Relaxed structures from a DFT study of these cases:
- solid Ir(C5Me5)(cod); molecular crystal, 4 formula units per primitive cell, hypothetical packing copied from the Co analogue
- gaseous Ir(C5Me5)(cod); 4 formula units per primitive cell, hypothetical packing copied from the Co analogue

They can include metastable forms, forms that only their symmetry keeps from distorting, and reference structures, such as a clean host or a free molecule. Many lattices were held, and may come from another functional.

The crystal (IrC18H27), relaxed in rev-vdW-DF2 with the lattice free:
{"group": "P2_1/c", "cell": {"a": 12.572, "b": 9.414, "c": 14.058, "beta": 111.58}, "sites": [["C", "4e", 0.0139, 0.7071, 0.1452], ["C", "4e", 0.0648, 0.674, 0.6009], ["C", "4e", 0.1035, 0.6408, 0.2417], ["C", "4e", 0.1133, 0.6993, 0.5237], ["C", "4e", 0.1255, 0.6555, 0.9819], ["C", "4e", 0.1787, 0.5472, 0.068], ["C", "4e", 0.1857, 0.1931, 0.1827], ["C", "4e", 0.2251, 0.6636, 0.2461], ["C", "4e", 0.2615, 0.6202, 0.1639], ["C", "4e", 0.2729, 0.0954, 0.006], ["C", "4e", 0.2751, 0.0831, 0.193], ["C", "4e", 0.3157, 0.0395, 0.1131], ["C", "4e", 0.3336, 0.0288, 0.3882], ["C", "4e", 0.3402, 0.0087, 0.285], ["C", "4e", 0.4071, 0.5608, 0.6558], ["C", "4e", 0.4195, 0.5844, 0.7614], ["C", "4e", 0.4815, 0.624, 0.6048], ["C", "4e", 0.4915, 0.1758, 0.6639], ["H", "4e", 0.0245, 0.5697, 0.5978], ["H", "4e", 0.0251, 0.1257, 0.4139], ["H", "4e", 0.0427, 0.6172, 0.9255], ["H", "4e", 0.057, 0.2488, 0.8357], ["H", "4e", 0.0859, 0.526, 0.2478], ["H", "4e", 0.0965, 0.6918, 0.3097], ["H", "4e", 0.1036, 0.6127, 0.4687], ["H", "4e", 0.1117, 0.0088, 0.5864], ["H", "4e", 0.1249, 0.2024, 0.1032], ["H", "4e", 0.1362, 0.1675, 0.2308], ["H", "4e", 0.1826, 0.668, 0.9386], ["H", "4e", 0.1827, 0.1282, 0.9812], ["H", "4e", 0.2238, 0.0362, 0.5423], ["H", "4e", 0.2251, 0.2012, 0.7064], ["H", "4e", 0.2484, 0.0662, 0.3821], ["H", "4e", 0.2792, 0.015, 0.9513], ["H", "4e", 0.2901, 0.6592, 0.3241], ["H", "4e", 0.3224, 0.1892, 0.9993], ["H", "4e", 0.3513, 0.5708, 0.9326], ["H", "4e", 0.3516, 0.5883, 0.1859], ["H", "4e", 0.3971, 0.1078, 0.4336], ["H", "4e", 0.4108, 0.1167, 0.6266], ["H", "4e", 0.438, 0.626, 0.521], ["H", "4e", 0.4384, 0.0624, 0.8774], ["H", "4e", 0.4714, 0.2309, 0.2014], ["H", "4e", 0.4802, 0.7146, 0.8969], ["H", "4e", 0.4938, 0.2337, 0.8689], ["Ir", "4e", 0.2465, 0.6555, 0.6651]]}

A free molecule (18 C, 27 H and 1 Ir atoms), relaxed in rev-vdW-DF2:
46
pbc="F F F"
H 3.237 1.035 1.291
H 3.231 -0.739 1.212
H 3.206 0.076 2.789
H 0.958 3.13 2.684
H 0.218 3.334 1.084
H 1.913 2.822 1.214
H 1.172 -2.686 3.01
H 1.912 -2.615 1.397
H 0.237 -3.177 1.579
H -3.002 1.192 1.422
H -1.972 2.621 1.201
H -2.309 2.016 2.836
H -2.295 -1.605 3.165
H -1.937 -2.504 1.672
H -2.993 -1.081 1.615
H 0.274 1.97 -3.607
H 1.453 2.24 -2.316
H -2.721 -0.69 -2.896
H -1.252 -0.108 -3.666
H 2.381 0.303 -3.23
H 0.841 -0.353 -3.765
H -0.652 -2.397 -3.302
H -1.686 -2.514 -1.872
H -0.614 2.435 -1.133
H -2.402 0.817 -1.123
H 2.263 -0.981 -1.265
H 0.495 -2.582 -0.901
C 2.823 0.128 1.755
C 0.915 2.711 1.663
C 0.975 -2.45 1.949
C -2.105 1.705 1.796
C -2.089 -1.495 2.084
C 0.68 1.536 -2.67
C -1.645 -0.523 -2.723
C 1.331 0.165 -2.924
C -0.96 -1.858 -2.383
C -0.389 1.461 -1.592
C -1.465 0.493 -1.593
C 1.278 -0.712 -1.671
C 0.217 -1.666 -1.441
C 1.328 0.134 1.733
C 0.481 1.28 1.69
C 0.483 -1.045 1.796
C -0.9 0.82 1.723
C -0.898 -0.622 1.842
Ir -0.017 -0.022 -0.128

A free molecule (18 C, 27 H and 1 Ir atoms), relaxed in rev-vdW-DF2:
46
pbc="F F F"
H 3.334 -0.171 1.247
H 3.118 0.741 2.759
H 3.004 1.57 1.189
H 0.454 3.23 2.656
H -0.432 3.322 1.12
H 1.331 3.108 1.114
H 1.555 -2.504 2.953
H 2.349 -2.231 1.386
H 0.789 -3.078 1.456
H -2.435 2.21 1.286
H -2.584 1.626 2.955
H -3.189 0.635 1.606
H -2.777 -1.549 1.719
H -1.885 -2.084 3.163
H -1.491 -2.765 1.572
H 1.137 1.559 -3.654
H 2.297 1.41 -2.327
H -2.672 0.321 -2.991
H -1.073 0.245 -3.715
H 2.417 -0.776 -3.135
H 0.758 -0.804 -3.715
H -1.434 -2.079 -3.253
H -2.467 -1.713 -1.865
H 0.443 2.449 -1.236
H -1.837 1.658 -1.248
H 1.75 -1.827 -1.144
H -0.513 -2.586 -0.801
C 2.757 0.638 1.719
C 0.404 2.822 1.632
C 1.373 -2.254 1.893
C -2.379 1.31 1.917
C -1.783 -1.84 2.091
C 1.319 1.047 -2.688
C -1.623 0.061 -2.777
C 1.389 -0.479 -2.871
C -1.528 -1.419 -2.366
C 0.279 1.445 -1.654
C -1.088 0.976 -1.673
C 0.963 -1.208 -1.594
C -0.396 -1.66 -1.382
C 1.288 0.358 1.676
C 0.226 1.336 1.656
C 0.66 -0.944 1.763
C -1.042 0.648 1.81
C -0.778 -0.752 1.88
Ir 0.01 -0.002 -0.13

A free molecule (18 C, 27 H and 1 Ir atoms), relaxed in rev-vdW-DF2:
46
pbc="F F F"
H -1.577 -3.24 -0.345
H -2.985 -2.914 0.695
H -1.35 -2.924 1.387
H -2.805 -0.378 3.061
H -1.263 0.487 3.244
H -1.271 -1.272 2.999
H -3.007 -1.261 -2.724
H -1.587 -2.265 -2.344
H -1.38 -0.707 -3.169
H -1.281 2.511 2.171
H -2.853 2.795 1.389
H -1.348 3.284 0.576
H -1.347 2.857 -1.654
H -2.878 2.141 -2.208
H -1.335 1.568 -2.876
H 3.407 -2.191 0.754
H 2.016 -2.905 -0.073
H 3.134 1.713 1.869
H 3.745 0.361 0.928
H 3.013 -1.866 -1.91
H 3.708 -0.554 -0.97
H 3.524 2.003 -0.801
H 2.189 2.806 0.036
H 0.978 -1.844 1.802
H 1.23 0.466 2.444
H 1.169 -0.517 -2.46
H 1.065 1.808 -1.82
C -1.934 -2.634 0.501
C -1.76 -0.332 2.704
C -1.954 -1.23 -2.389
C -1.803 2.503 1.203
C -1.827 1.915 -1.954
C 2.48 -1.941 0.197
C 2.87 1.02 1.054
C 2.796 -1.161 -1.092
C 2.59 1.814 -0.234
C 1.494 -1.194 1.079
C 1.652 0.191 1.468
C 1.624 -0.262 -1.493
C 1.55 1.129 -1.105
C -1.811 -1.171 0.218
C -1.705 -0.123 1.223
C -1.83 -0.546 -1.065
C -1.72 1.16 0.549
C -1.75 0.889 -0.867
Ir 0.13 0.011 0.002
